Relaxed structures: P42/ncm AuBr(001) on Fd-3m Si(100)

8 cells of AuBr(001) on 9 of Si(100), with [1-10] along [011]; the film is strained by −2.6% and −2.6% in the plane and +3.0% along its normal. The learned potential PET-MAD placed the film on the substrate, for up to three pairs of terminations. DFT then relaxed up to 6 Å on each side of the interface, with the rest of the substrate held and the rest of the film rigid, and the same atoms of each slab alone.

The interface (48 Au, 48 Br, 18 H and 153 Si atoms), relaxed in r2SCAN+rVV10:
267
Lattice="11.5209 0 0 0 11.5209 0 0 0 56" pbc="T T F"
H 1.923 1.66 6.845
H 5.763 1.66 6.845
H 9.603 1.66 6.845
H 1.923 5.5 6.845
H 5.763 5.5 6.845
H 9.603 5.5 6.845
H 1.923 9.34 6.845
H 5.763 9.34 6.845
H 9.603 9.34 6.845
H 1.915 3.691 7.994
H 5.755 3.691 7.994
H 9.595 3.691 7.994
H 1.915 7.531 7.994
H 5.755 7.531 7.994
H 9.595 7.531 7.994
H 1.915 11.371 7.994
H 5.755 11.371 7.994
H 9.595 11.371 7.994
Si 1.92 2.223 8.218
Si 5.76 2.223 8.218
Si 9.6 2.223 8.218
Si 1.92 6.063 8.218
Si 5.76 6.063 8.218
Si 9.6 6.063 8.218
Si 1.92 9.904 8.218
Si 5.76 9.904 8.218
Si 9.6 9.904 8.218
Si 3.839 1.896 9.509
Si 7.679 1.896 9.509
Si 11.52 1.896 9.509
Si 3.839 5.736 9.509
Si 7.679 5.736 9.509
Si 11.52 5.736 9.509
Si 3.839 9.576 9.509
Si 7.679 9.576 9.509
Si 11.52 9.576 9.509
Si 0 3.818 10.866
Si 3.841 3.818 10.866
Si 7.681 3.818 10.866
Si 0 7.658 10.866
Si 3.841 7.658 10.866
Si 7.681 7.658 10.866
Si 0 11.498 10.866
Si 3.841 11.498 10.866
Si 7.681 11.498 10.866
Si 1.92 0.002 12.222
Si 5.76 0.002 12.222
Si 9.6 0.002 12.222
Si 1.92 3.842 12.222
Si 5.76 3.842 12.222
Si 9.6 3.842 12.222
Si 1.92 7.683 12.222
Si 5.76 7.683 12.222
Si 9.6 7.683 12.222
Si 1.92 1.92 13.576
Si 5.76 1.92 13.576
Si 9.601 1.92 13.576
Si 1.92 5.76 13.576
Si 5.76 5.76 13.576
Si 9.601 5.76 13.576
Si 1.92 9.601 13.576
Si 5.76 9.601 13.576
Si 9.601 9.601 13.576
Si 0 1.92 14.934
Si 3.84 1.92 14.934
Si 7.681 1.92 14.934
Si 0 5.76 14.934
Si 3.84 5.76 14.934
Si 7.681 5.76 14.934
Si 0 9.601 14.934
Si 3.84 9.601 14.934
Si 7.681 9.601 14.934
Si 0 0 16.292
Si 3.84 0 16.292
Si 7.681 0 16.292
Si 0 3.84 16.292
Si 3.84 3.84 16.292
Si 7.681 3.84 16.292
Si 0 7.681 16.292
Si 3.84 7.681 16.292
Si 7.681 7.681 16.292
Si 1.92 0 17.65
Si 5.76 0 17.65
Si 9.601 0 17.65
Si 1.92 3.84 17.65
Si 5.76 3.84 17.65
Si 9.601 3.84 17.65
Si 1.92 7.681 17.65
Si 5.76 7.681 17.65
Si 9.601 7.681 17.65
Si 1.92 1.92 19.007
Si 5.76 1.92 19.007
Si 9.601 1.92 19.007
Si 1.92 5.76 19.007
Si 5.76 5.76 19.007
Si 9.601 5.76 19.007
Si 1.92 9.601 19.007
Si 5.76 9.601 19.007
Si 9.601 9.601 19.007
Si 0 1.92 20.365
Si 3.84 1.92 20.365
Si 7.681 1.92 20.365
Si 0 5.76 20.365
Si 3.84 5.76 20.365
Si 7.681 5.76 20.365
Si 0 9.601 20.365
Si 3.84 9.601 20.365
Si 7.681 9.601 20.365
Si 0 0 21.723
Si 3.84 0 21.723
Si 7.681 0 21.723
Si 0 3.84 21.723
Si 3.84 3.84 21.723
Si 7.681 3.84 21.723
Si 0 7.681 21.723
Si 3.84 7.681 21.723
Si 7.681 7.681 21.723
Si 1.92 0 23.081
Si 5.76 0 23.081
Si 9.601 0 23.081
Si 1.92 3.84 23.081
Si 5.76 3.84 23.081
Si 9.601 3.84 23.081
Si 1.92 7.681 23.081
Si 5.76 7.681 23.081
Si 9.601 7.681 23.081
Si 1.92 1.92 24.439
Si 5.76 1.92 24.439
Si 9.601 1.92 24.439
Si 1.92 5.76 24.439
Si 5.76 5.76 24.439
Si 9.601 5.76 24.439
Si 1.92 9.601 24.439
Si 5.76 9.601 24.439
Si 9.601 9.601 24.439
Si 0.002 1.884 25.743
Si 3.834 1.918 25.82
Si 7.687 1.94 25.838
Si 0.008 5.723 25.762
Si 3.833 5.825 25.797
Si 7.682 5.759 25.84
Si 3.841 9.589 25.776
Si 7.691 9.604 25.839
Si 11.518 9.636 25.786
Si 0.012 7.669 27.046
Si 0.022 3.769 27.078
Si 3.865 3.892 27.134
Si 7.705 0.02 27.215
Si 11.517 0.042 27.174
Si 3.827 7.735 27.2
Si 7.682 7.68 27.223
Si 3.824 11.478 27.173
Si 7.692 3.849 27.252
Si 1.923 3.803 28.465
Si 9.694 3.77 28.511
Si 9.685 7.674 28.508
Si 1.845 7.751 28.5
Si 9.624 0.11 28.61
Si 5.736 4.003 28.609
Si 5.739 7.736 28.562
Si 1.903 11.395 28.552
Si 5.76 11.466 28.571
Si 4.989 1.95 29.457
Si 2.579 1.846 29.634
Si 10.405 5.717 29.629
Si 1.294 5.75 29.59
Si 10.408 9.63 29.594
Si 5.021 5.921 29.874
Si 6.374 9.609 29.881
Si 10.12 1.992 29.997
Si 1.285 9.551 29.954
Br 8.037 2.477 31.115
Br 6.749 6.316 31.541
Br 2.043 5.621 31.723
Br 1.718 1.475 31.816
Br 9.42 9.28 31.773
Br 4.871 9.735 31.785
Br 9.991 5.57 31.885
Au 1.69 8.923 32.181
Br 4.799 3.463 32.377
Au 8.443 11.386 33.207
Au 10.985 10.298 33.46
Au 8.675 2.489 33.715
Au 3.186 1.124 33.848
Au 5.695 6.736 33.786
Au 6.304 9.625 33.868
Au 0.419 5.04 34.089
Au 3.053 7.865 34.236
Au 3.236 4.014 34.329
Au 6.177 3.873 34.411
Au 0.463 7.819 34.364
Au 6.438 0.94 34.467
Au 0.823 2.358 34.698
Au 9.253 4.945 34.821
Au 8.102 7.4 34.851
Br 0.751 11.187 35.337
Br 10.031 2.438 35.882
Br 4.391 0.948 35.983
Br 4.68 7.164 36.033
Br 7.398 9.687 36.085
Br 10.322 7.252 36.183
Br 1.92 4.617 36.308
Br 7.152 4.472 36.55
Br 1.585 1.509 38.68
Br 7.345 1.509 38.68
Br 4.465 4.389 38.68
Br 10.225 4.389 38.68
Br 1.585 7.269 38.68
Br 7.345 7.269 38.68
Br 4.465 10.149 38.68
Br 10.225 10.149 38.68
Au 1.588 0.077 40.721
Au 4.469 0.077 40.708
Au 7.348 0.077 40.721
Au 10.229 0.077 40.708
Au 1.589 2.957 40.708
Au 4.468 2.957 40.721
Au 7.349 2.957 40.708
Au 10.229 2.957 40.721
Au 1.588 5.838 40.721
Au 4.469 5.837 40.708
Au 7.348 5.838 40.721
Au 10.229 5.837 40.708
Au 1.589 8.717 40.708
Au 4.468 8.718 40.721
Au 7.349 8.717 40.708
Au 10.229 8.718 40.721
Br 4.465 1.51 42.747
Br 10.225 1.51 42.747
Br 1.584 4.39 42.747
Br 7.345 4.39 42.747
Br 4.465 7.27 42.747
Br 10.225 7.27 42.747
Br 1.584 10.15 42.747
Br 7.345 10.15 42.747
Br 1.592 1.51 45.119
Br 7.352 1.51 45.119
Br 4.472 4.39 45.119
Br 10.232 4.39 45.119
Br 1.592 7.271 45.119
Br 7.352 7.271 45.119
Br 4.472 10.151 45.119
Br 10.232 10.151 45.119
Au 0.147 1.509 47.15
Au 5.907 1.509 47.15
Au 3.027 4.389 47.15
Au 8.787 4.389 47.15
Au 0.147 7.27 47.15
Au 5.907 7.27 47.15
Au 3.027 10.15 47.15
Au 8.787 10.15 47.15
Au 3.031 1.511 47.151
Au 8.792 1.511 47.151
Au 0.151 4.391 47.151
Au 5.912 4.391 47.151
Au 3.031 7.271 47.151
Au 8.792 7.271 47.151
Au 0.151 10.151 47.151
Au 5.912 10.151 47.151
Br 4.469 1.516 49.19
Br 10.23 1.516 49.19
Br 1.589 4.396 49.19
Br 7.349 4.396 49.19
Br 4.469 7.277 49.19
Br 10.23 7.277 49.19
Br 1.589 10.157 49.19
Br 7.349 10.157 49.19

The strained slab of P42/ncm AuBr(001) alone (48 Au and 48 Br atoms), relaxed in r2SCAN+rVV10:
96
Lattice="11.5209 0 0 0 11.5209 0 0 0 30.24" pbc="T T F"
Br 1.591 1.654 6.646
Br 7.351 1.654 6.645
Br 4.471 4.534 6.645
Br 10.232 4.534 6.645
Br 1.593 7.414 6.645
Br 7.353 7.415 6.646
Br 4.472 10.293 6.646
Br 10.232 10.294 6.645
Au 0.153 1.646 8.685
Au 3.03 1.647 8.686
Au 5.913 1.646 8.685
Au 8.79 1.647 8.686
Au 0.15 4.527 8.686
Au 3.033 4.526 8.685
Au 5.91 4.527 8.686
Au 8.793 4.527 8.685
Au 0.154 7.407 8.684
Au 3.031 7.407 8.686
Au 5.914 7.407 8.685
Au 8.791 7.407 8.686
Au 0.15 10.288 8.686
Au 3.034 10.287 8.685
Au 5.911 10.287 8.686
Au 8.794 10.287 8.685
Br 4.472 1.644 10.719
Br 10.232 1.646 10.719
Br 1.592 4.524 10.719
Br 7.352 4.524 10.719
Br 4.473 7.406 10.718
Br 10.234 7.405 10.718
Br 1.593 10.283 10.719
Br 7.353 10.284 10.719
Br 1.587 1.642 13.085
Br 7.347 1.642 13.085
Br 4.467 4.523 13.085
Br 10.228 4.523 13.085
Br 1.587 7.403 13.085
Br 7.347 7.403 13.085
Br 4.467 10.283 13.085
Br 10.228 10.283 13.085
Au 1.59 0.211 15.126
Au 4.471 0.21 15.113
Au 7.351 0.211 15.126
Au 10.232 0.21 15.113
Au 1.591 3.091 15.113
Au 4.471 3.091 15.126
Au 7.351 3.091 15.113
Au 10.231 3.091 15.126
Au 1.59 5.971 15.126
Au 4.471 5.971 15.113
Au 7.351 5.971 15.126
Au 10.232 5.971 15.113
Au 1.591 8.851 15.113
Au 4.471 8.851 15.126
Au 7.351 8.851 15.113
Au 10.231 8.851 15.126
Br 4.467 1.644 17.152
Br 10.228 1.644 17.152
Br 1.587 4.524 17.152
Br 7.347 4.524 17.152
Br 4.467 7.404 17.152
Br 10.228 7.404 17.152
Br 1.587 10.284 17.152
Br 7.347 10.284 17.152
Br 1.594 1.644 19.524
Br 7.354 1.644 19.524
Br 4.474 4.524 19.524
Br 10.235 4.524 19.524
Br 1.594 7.404 19.524
Br 7.354 7.404 19.524
Br 4.474 10.284 19.524
Br 10.235 10.284 19.524
Au 0.149 1.643 21.555
Au 3.034 1.644 21.556
Au 5.909 1.643 21.555
Au 8.794 1.644 21.556
Au 0.154 4.525 21.556
Au 3.029 4.523 21.555
Au 5.914 4.525 21.556
Au 8.79 4.523 21.555
Au 0.149 7.403 21.555
Au 3.034 7.405 21.556
Au 5.909 7.403 21.555
Au 8.794 7.405 21.556
Au 0.154 10.285 21.556
Au 3.029 10.284 21.555
Au 5.914 10.285 21.556
Au 8.79 10.284 21.555
Br 4.472 1.65 23.595
Br 10.232 1.65 23.595
Br 1.591 4.53 23.595
Br 7.352 4.53 23.595
Br 4.472 7.41 23.595
Br 10.232 7.41 23.595
Br 1.591 10.291 23.595
Br 7.352 10.291 23.595
